Relaxed structures: amorphous Si65B27Al8 oxide

A learned potential made each cell by melting and quenching, and DFT then relaxed it at 0 K.

A cell of the glass, with its volume free (Al3B9O62Si22), relaxed in r2SCAN+rVV10:
96
Lattice="11.4092 0 0 0 11.4092 0 0 0 11.4092" pbc="T T T"
Si 3.264 10.643 0.006
O 2.114 2.093 0.219
O 0.807 6.468 0.169
O 3.563 9.107 0.408
O 9.854 2.009 0.563
Si 9.663 9.559 0.639
O 11.325 4.167 0.889
Si 5.377 3.919 1.148
O 8.283 8.858 1.115
O 3.569 0.176 1.297
Si 0.808 5.406 1.342
Si 3.133 1.725 1.449
O 4.395 2.682 1.414
O 8.977 6.615 1.509
Si 10.533 2.982 1.636
B 8.047 7.602 1.595
O 4.611 5.297 1.658
O 2.253 4.809 1.758
B 3.331 5.685 1.767
O 2.927 6.982 1.869
Si 3.484 8.498 1.906
O 10.393 10.216 1.923
O 6.68 3.693 2.024
O 6.894 7.349 2.268
O 0.136 2.161 2.563
O 9.46 3.851 2.552
O 2.335 9.42 2.57
O 11.355 6.005 2.708
O 4.844 8.421 2.759
O 2.452 1.882 2.911
Al 9.38 5.667 2.87
B 5.818 7.505 3.07
B 10.596 10.873 3.101
B 1.265 2.336 3.34
Al 7.793 3.507 3.27
O 9.733 0.407 3.55
B 11.292 7.088 3.605
O 7.989 5.193 3.925
Si 1.468 9.446 3.909
O 0.294 10.548 3.863
O 0.818 7.92 4.002
O 9.965 7.131 4.075
O 5.746 6.729 4.206
O 7.977 2.158 4.278
O 1.166 2.994 4.526
Si 9.273 1.374 4.787
Si 6.949 5.962 5.001
B 11.402 3.357 5.135
O 2.46 9.662 5.134
O 10.368 2.495 5.258
O 11.327 4.677 5.547
O 7.894 7.139 5.621
Si 9.392 7.655 5.617
O 9.372 9.246 5.819
O 9.017 0.43 6.059
O 6.562 4.862 6.054
B 2.741 8.929 6.255
O 3.989 8.427 6.458
O 10.424 6.928 6.591
Si 8.687 10.425 6.735
Si 11.313 5.588 6.888
O 7.074 10.264 6.883
O 1.699 8.695 7.119
O 1.366 6.104 7.345
Al 6.492 5.179 7.796
O 5.655 6.693 7.761
O 5.037 0.326 7.94
Si 4.613 7.851 7.886
O 10.637 4.741 8.052
Si 1.77 7.457 8.179
O 9.33 10.392 8.231
Si 6.092 10.499 8.179
O 8.082 5.315 8.512
O 5.314 9.149 8.548
O 5.637 3.932 8.613
O 3.282 7.379 8.738
O 2.658 1.347 9.09
Si 4.247 0.927 9.238
Si 9.486 5.043 9.171
O 0.694 7.734 9.332
O 7.071 10.891 9.426
O 8.978 1.3 9.508
Si 8.66 11.126 9.531
B 5.458 3.42 9.819
O 0.126 1.71 9.954
O 5.005 2.124 9.983
O 9.61 3.72 10.094
O 9.994 6.319 10.059
O 4.278 11.061 10.248
Si 1.609 1.204 10.347
Si 10.019 2.195 10.342
Si 11.199 7.249 10.569
O 9.289 10.627 10.918
O 1.752 11.047 10.87
O 5.696 4.132 10.991
O 10.691 8.517 11.397
